Relaxed point defects in ScTaGe (Pnma)

Each is one defect in a periodic cell, named by the atoms that it adds and removes. Nearby atoms may have rearranged, and its site needn't be the most stable one. Unless it was free, the lattice is the bulk crystal's, which may come from another functional.

One Sc vacancy (Ge16Sc15Ta16, net moment 5.7 μB), relaxed in r2SCAN:
47
Lattice="-7.0652 -7.4753 0 7.0652 0 8.5069 14.1305 14.9506 17.0139" pbc="T T T"
Ta -6.182 -6.541 0.458
Ge -1.786 -2.817 1.185
Sc -3.845 -4.674 1.429
Sc -0.344 -0.934 2.798
Ge 1.755 0.934 2.995
Ta 2.613 -0.848 4.756
Ta 2.613 2.717 4.756
Ge -1.745 -4.675 5.435
Sc 0.331 -2.84 5.706
Sc 3.883 0.934 7.094
Ge 1.84 -0.942 7.352
Ta 6.176 2.794 8.035
Ta 6.225 6.543 7.998
Ta 0.891 -2.816 8.988
Ta 0.949 0.934 8.969
Ge 5.252 0.934 9.71
Ge 5.279 4.686 9.692
Sc 3.208 -0.962 9.972
Sc 3.208 2.831 9.972
Sc 6.721 2.803 11.305
Sc 6.741 6.538 11.306
Ge 8.788 4.635 11.604
Ge 8.79 8.41 11.556
Ta 4.389 -2.818 12.293
Ta 4.42 0.934 12.317
Ta 9.707 6.561 13.232
Ta 9.707 10.258 13.232
Ge 5.348 -0.951 13.966
Ge 5.348 2.82 13.966
Sc 7.396 4.709 14.213
Sc 10.941 4.673 15.574
Sc 10.931 8.41 15.554
Ge 8.869 6.546 15.817
Ge 8.905 2.811 15.859
Ta 13.291 10.277 16.505
Ta 7.957 4.685 17.495
Ge 12.37 8.41 18.172
Sc 10.286 6.543 18.443
Sc 13.806 10.282 19.813
Ge 15.853 12.185 20.111
Ta 11.454 4.687 20.8
Ta 11.468 8.41 20.793
Ge 12.386 6.544 22.448
Sc 14.455 8.41 22.698
Sc 18.006 12.147 24.081
Ge 15.934 10.273 24.324
Ta 20.307 14.026 25.049

One Ta vacancy (Ge16Sc16Ta15, net moment 5.3 μB), relaxed in r2SCAN:
47
Lattice="-7.0652 -7.4753 0 7.0652 0 8.5069 14.1305 14.9506 17.0139" pbc="T T T"
Ge -1.789 -2.787 1.171
Sc -3.897 -4.651 1.449
Sc -0.316 -0.913 2.799
Ge 1.738 0.934 3.118
Ta -2.639 -2.8 3.768
Ta 2.664 -0.948 4.725
Ta 2.664 2.817 4.725
Ge -1.732 -4.652 5.488
Sc 0.343 -2.808 5.699
Sc 3.921 0.934 7.079
Ge 1.81 -0.911 7.297
Ta 6.268 2.781 8.059
Ta 0.907 -2.735 8.976
Ge 5.309 0.934 9.673
Ge 5.276 4.656 9.678
Sc 3.211 -0.913 9.952
Sc 3.211 2.782 9.952
Sc 6.749 2.782 11.306
Sc 6.715 6.551 11.329
Ge 8.8 4.69 11.576
Ge 8.784 8.41 11.581
Ta 4.435 0.934 12.279
Ta 4.426 4.668 12.275
Ta 9.721 6.566 13.257
Ta 9.721 10.253 13.257
Ge 5.352 -0.95 13.934
Ge 5.352 2.818 13.934
Sc 7.396 0.934 14.186
Sc 7.408 4.677 14.206
Sc 10.998 8.41 15.505
Sc 10.915 4.689 15.595
Ge 8.875 2.78 15.804
Ge 8.835 6.535 15.855
Ta 13.236 6.55 16.537
Ta 13.236 10.269 16.537
Ta 13.333 14.038 16.566
Ta 7.939 0.934 17.492
Ta 7.972 4.604 17.483
Ge 12.295 8.41 18.208
Sc 10.234 6.52 18.463
Sc 13.78 10.269 19.836
Ge 15.866 12.13 20.083
Ta 11.48 8.41 20.809
Ge 12.399 6.521 22.502
Sc 14.466 8.41 22.727
Sc 17.98 12.131 24.102
Ge 15.901 10.284 24.362

One Ge vacancy (Ge15Sc16Ta16, net moment 5 μB), relaxed in r2SCAN:
47
Lattice="-7.0652 -7.4753 0 7.0652 0 8.5069 14.1305 14.9506 17.0139" pbc="T T T"
Ta -6.139 -6.541 0.524
Ge -1.776 -2.788 1.189
Sc -3.832 -4.651 1.41
Sc -0.365 -0.947 2.828
Ta -2.67 -2.844 3.796
Ta 2.633 -0.777 4.644
Ta 2.633 2.646 4.644
Ge -1.756 -4.692 5.462
Sc 0.342 -2.801 5.672
Sc 3.865 0.934 7.081
Ge 1.812 -0.935 7.296
Ta 6.198 6.529 8.024
Ta 6.218 2.763 8.051
Ta 0.911 -2.815 8.967
Ta 0.89 0.934 8.983
Ge 5.278 0.934 9.736
Ge 5.289 4.657 9.696
Sc 3.197 -0.941 9.945
Sc 3.197 2.81 9.945
Sc 6.7 2.816 11.335
Sc 6.736 6.516 11.332
Ge 8.799 4.619 11.562
Ge 8.786 8.41 11.569
Ta 4.426 0.934 12.3
Ta 9.704 6.538 13.217
Ge 5.31 -0.964 13.955
Ge 5.31 2.833 13.955
Sc 7.407 4.67 14.179
Sc 7.356 0.934 14.253
Sc 10.94 4.648 15.578
Sc 10.953 8.41 15.569
Ge 8.877 2.804 15.803
Ge 8.885 6.548 15.811
Ta 13.263 10.291 16.531
Ta 7.977 4.684 17.474
Ge 12.322 8.41 18.151
Sc 10.299 6.52 18.424
Sc 13.802 10.304 19.839
Ge 15.864 12.2 20.069
Ta 11.543 8.41 20.747
Ta 11.46 4.713 20.81
Ta 16.769 10.281 21.724
Ge 12.374 6.561 22.476
Sc 14.481 8.41 22.711
Sc 18.005 12.171 24.085
Ge 15.95 10.271 24.318
Ta 20.349 14.056 25.065
